Relaxed structures: Fm-3m Al(100) on Pm-3m Ti3InN(100)

9 cells of Al(100) on 4 of Ti3InN(100), with [01-1] along [010]; the film is strained by −1.0% and −1.0% in the plane and +1.2% along its normal. The learned potential PET-MAD placed the film on the substrate, for up to three pairs of terminations. DFT then relaxed up to 6 Å on each side of the interface, with the rest of the substrate held and the rest of the film rigid, and the same atoms of each slab alone.

The interface (Al54In12N12Ti36), relaxed in r2SCAN+rVV10:
114
Lattice="8.3571 0 0 0 8.3571 0 0 0 38.4" pbc="T T F"
In 4.177 4.176 7.655
In 8.356 4.176 7.655
In 4.177 8.355 7.655
In 8.356 8.355 7.655
Ti 2.088 2.089 7.843
Ti 6.267 2.089 7.843
Ti 2.088 6.268 7.843
Ti 6.267 6.268 7.843
Ti 2.091 0.002 9.776
Ti 6.269 0.002 9.776
Ti 4.174 2.088 9.772
Ti 8.352 2.088 9.772
Ti 2.091 4.18 9.776
Ti 6.269 4.18 9.776
Ti 4.174 6.267 9.772
Ti 8.352 6.267 9.772
N 2.086 2.091 9.896
N 6.265 2.091 9.896
N 2.086 6.269 9.896
N 6.265 6.269 9.896
In 0.001 0.003 11.922
In 4.18 0.003 11.922
Ti 2.092 2.092 11.933
Ti 6.271 2.092 11.933
In 0.001 4.181 11.922
In 4.18 4.181 11.922
Ti 2.092 6.27 11.933
Ti 6.271 6.27 11.933
Ti 2.06 0.003 14.021
Ti 6.3 0.003 14.021
Ti 4.179 2.034 13.983
Ti 0.001 2.13 14.041
N 2.09 2.09 14.024
N 6.269 2.09 14.023
Ti 2.143 4.181 14.004
Ti 6.218 4.181 14.004
Ti 0.002 6.232 14.042
N 2.09 6.273 14.024
Ti 4.18 6.328 13.983
N 6.27 6.273 14.023
In 0 0.003 16.115
Ti 2.192 2.082 16.107
Ti 6.165 2.082 16.105
In 0.001 4.181 16.099
In 4.179 4.18 16.089
Ti 2.194 6.28 16.107
Ti 6.163 6.28 16.105
In 4.179 0.003 16.197
N 2.104 2.07 18.148
N 6.251 2.07 18.144
N 2.105 6.296 18.147
N 6.251 6.295 18.143
Ti 8.356 2.298 18.214
Ti -0.001 6.064 18.21
Ti 2.315 4.183 18.267
Ti 6.042 4.182 18.267
Ti 1.801 0.004 18.368
Ti 6.553 0.004 18.369
Ti 4.178 1.747 18.622
Ti 4.178 6.619 18.626
Al 8.353 4.183 20.132
Al 1.942 2.338 20.191
Al 6.415 2.328 20.185
Al 4.181 4.187 20.207
Al 1.939 6.029 20.187
Al 6.418 6.038 20.181
Al 8.352 0 20.427
Al 2.876 0.004 20.789
Al 5.454 0.004 20.784
Al 1.373 4.16 22.54
Al 6.929 4.16 22.526
Al 4.157 6.838 22.607
Al 1.353 1.374 22.682
Al 4.157 1.442 22.659
Al 6.959 1.375 22.686
Al 1.353 6.951 22.682
Al 6.957 6.951 22.686
Al 4.15 4.142 22.799
Al 8.332 2.792 24.621
Al 5.571 5.547 24.649
Al 8.332 5.521 24.621
Al 2.776 8.329 24.629
Al 5.53 8.329 24.631
Al 2.732 2.76 24.657
Al 5.576 2.762 24.656
Al 2.736 5.548 24.651
Al 8.332 8.337 24.655
Al 1.368 1.369 26.61
Al 4.154 1.369 26.61
Al 6.94 1.369 26.61
Al 1.368 4.154 26.61
Al 4.154 4.154 26.61
Al 6.94 4.154 26.61
Al 1.368 6.94 26.61
Al 4.154 6.94 26.61
Al 6.94 6.94 26.61
Al 2.759 2.76 28.64
Al 5.545 2.76 28.64
Al 8.33 2.76 28.64
Al 2.759 5.546 28.64
Al 5.545 5.546 28.64
Al 8.33 5.546 28.64
Al 2.759 8.332 28.64
Al 5.545 8.332 28.64
Al 8.33 8.332 28.64
Al 1.367 1.366 30.684
Al 4.152 1.366 30.684
Al 6.938 1.366 30.684
Al 1.367 4.152 30.684
Al 4.152 4.152 30.684
Al 6.938 4.152 30.684
Al 1.367 6.938 30.684
Al 4.152 6.938 30.684
Al 6.938 6.938 30.684

The strained slab of Fm-3m Al(100) alone (Al54), relaxed in r2SCAN+rVV10:
54
Lattice="8.3571 0 0 0 8.3571 0 0 0 24" pbc="T T F"
Al 2.76 2.759 7.114
Al 5.545 2.759 7.114
Al 8.331 2.759 7.114
Al 2.76 5.545 7.114
Al 5.545 5.545 7.114
Al 8.331 5.545 7.114
Al 2.76 8.33 7.114
Al 5.545 8.33 7.114
Al 8.331 8.33 7.114
Al 1.367 1.366 9.08
Al 4.152 1.366 9.08
Al 6.938 1.366 9.08
Al 1.367 4.152 9.08
Al 4.152 4.152 9.08
Al 6.938 4.152 9.08
Al 1.367 6.938 9.08
Al 4.152 6.938 9.08
Al 6.938 6.938 9.08
Al 2.76 2.759 10.995
Al 5.545 2.759 10.995
Al 8.331 2.759 10.995
Al 2.76 5.545 10.995
Al 5.545 5.545 10.995
Al 8.331 5.545 10.995
Al 2.76 8.331 10.995
Al 5.545 8.331 10.995
Al 8.331 8.331 10.995
Al 1.367 1.367 13.016
Al 4.152 1.367 13.016
Al 6.938 1.367 13.016
Al 1.367 4.152 13.016
Al 4.152 4.152 13.016
Al 6.938 4.152 13.016
Al 1.367 6.938 13.016
Al 4.152 6.938 13.016
Al 6.938 6.938 13.016
Al 2.758 2.758 15.046
Al 5.543 2.758 15.046
Al 8.329 2.758 15.046
Al 2.758 5.544 15.046
Al 5.543 5.544 15.046
Al 8.329 5.544 15.046
Al 2.758 8.33 15.046
Al 5.543 8.33 15.046
Al 8.329 8.33 15.046
Al 1.365 1.364 17.09
Al 4.151 1.364 17.09
Al 6.937 1.364 17.09
Al 1.365 4.15 17.09
Al 4.151 4.15 17.09
Al 6.937 4.15 17.09
Al 1.365 6.935 17.09
Al 4.151 6.935 17.09
Al 6.937 6.935 17.09

The interface (Al54In12N12Ti36), relaxed in r2SCAN+rVV10:
114
Lattice="8.3571 0 0 0 8.3571 0 0 0 38.4" pbc="T T F"
N 2.089 2.086 7.659
N 6.268 2.086 7.659
N 2.089 6.265 7.659
N 6.268 6.265 7.659
Ti 4.175 2.089 7.913
Ti 8.354 2.089 7.913
Ti 2.086 4.175 7.914
Ti 6.264 4.175 7.914
Ti 4.175 6.267 7.913
Ti 8.354 6.267 7.913
Ti 2.086 8.354 7.914
Ti 6.264 8.354 7.914
In 4.176 0.002 9.902
In 8.354 0.002 9.902
Ti 2.086 2.091 9.888
Ti 6.265 2.091 9.888
In 4.176 4.18 9.902
In 8.354 4.18 9.902
Ti 2.086 6.269 9.888
Ti 6.265 6.269 9.888
Ti 2.089 0.003 11.969
Ti 6.267 0.003 11.969
N 2.084 2.092 11.994
Ti 4.171 2.086 11.968
N 6.262 2.092 11.994
Ti 8.35 2.086 11.968
Ti 2.089 4.182 11.969
Ti 6.267 4.182 11.969
N 2.084 6.27 11.994
Ti 4.171 6.265 11.968
N 6.262 6.27 11.994
Ti 8.35 6.265 11.968
In 0 0 14.075
In 4.182 0 14.062
Ti 2.056 2.055 14.064
Ti 6.305 2.056 14.068
In 0 4.181 14.062
In 4.183 4.182 14.061
Ti 2.057 6.305 14.067
Ti 6.304 6.303 14.074
Ti 4.188 2.059 16.097
Ti 2.062 4.185 16.095
Ti 6.306 4.185 16.11
Ti 4.188 6.304 16.109
Ti 2.065 0.003 16.215
Ti 6.309 0.002 16.223
Ti 0.005 2.061 16.215
N 2.089 2.087 16.168
N 6.281 2.089 16.183
Ti 0.005 6.306 16.221
N 2.09 6.279 16.179
N 6.28 6.277 16.199
In 4.171 4.172 18.026
In 4.192 0.015 18.197
In 0.022 4.188 18.196
Ti 2.193 2.187 18.265
Ti 6.182 2.215 18.294
Ti 2.214 6.181 18.286
Ti 6.159 6.151 18.325
In 0.012 0.008 18.427
Al 4.269 1.547 20.573
Al 1.575 4.245 20.566
Al 7.004 4.249 20.62
Al 4.273 6.976 20.615
Al 4.313 4.279 20.719
Al 1.5 1.476 20.787
Al 7.038 1.48 20.777
Al 1.504 7.015 20.779
Al 7.035 7.011 20.776
Al 2.916 0.081 22.623
Al 5.649 0.082 22.627
Al 0.109 2.889 22.624
Al 2.902 2.875 22.65
Al 0.11 5.622 22.627
Al 0.101 0.075 22.672
Al 5.67 2.87 22.667
Al 2.898 5.642 22.663
Al 5.674 5.647 22.682
Al 1.503 1.475 24.595
Al 4.286 1.477 24.603
Al 7.074 1.475 24.599
Al 1.505 4.258 24.602
Al 4.287 4.259 24.615
Al 7.072 4.258 24.609
Al 1.503 7.045 24.598
Al 4.286 7.044 24.609
Al 7.074 7.046 24.602
Al 0.109 0.081 26.602
Al 2.895 0.081 26.602
Al 5.681 0.081 26.602
Al 0.109 2.867 26.602
Al 2.895 2.867 26.602
Al 5.681 2.867 26.602
Al 0.109 5.653 26.602
Al 2.895 5.653 26.602
Al 5.681 5.653 26.602
Al 1.5 1.473 28.632
Al 4.285 1.473 28.632
Al 7.071 1.473 28.632
Al 1.5 4.258 28.632
Al 4.285 4.258 28.632
Al 7.071 4.258 28.632
Al 1.5 7.044 28.632
Al 4.285 7.044 28.632
Al 7.071 7.044 28.632
Al 0.108 0.079 30.676
Al 2.893 0.079 30.676
Al 5.679 0.079 30.676
Al 0.108 2.864 30.676
Al 2.893 2.864 30.676
Al 5.679 2.864 30.676
Al 0.108 5.65 30.676
Al 2.893 5.65 30.676
Al 5.679 5.65 30.676
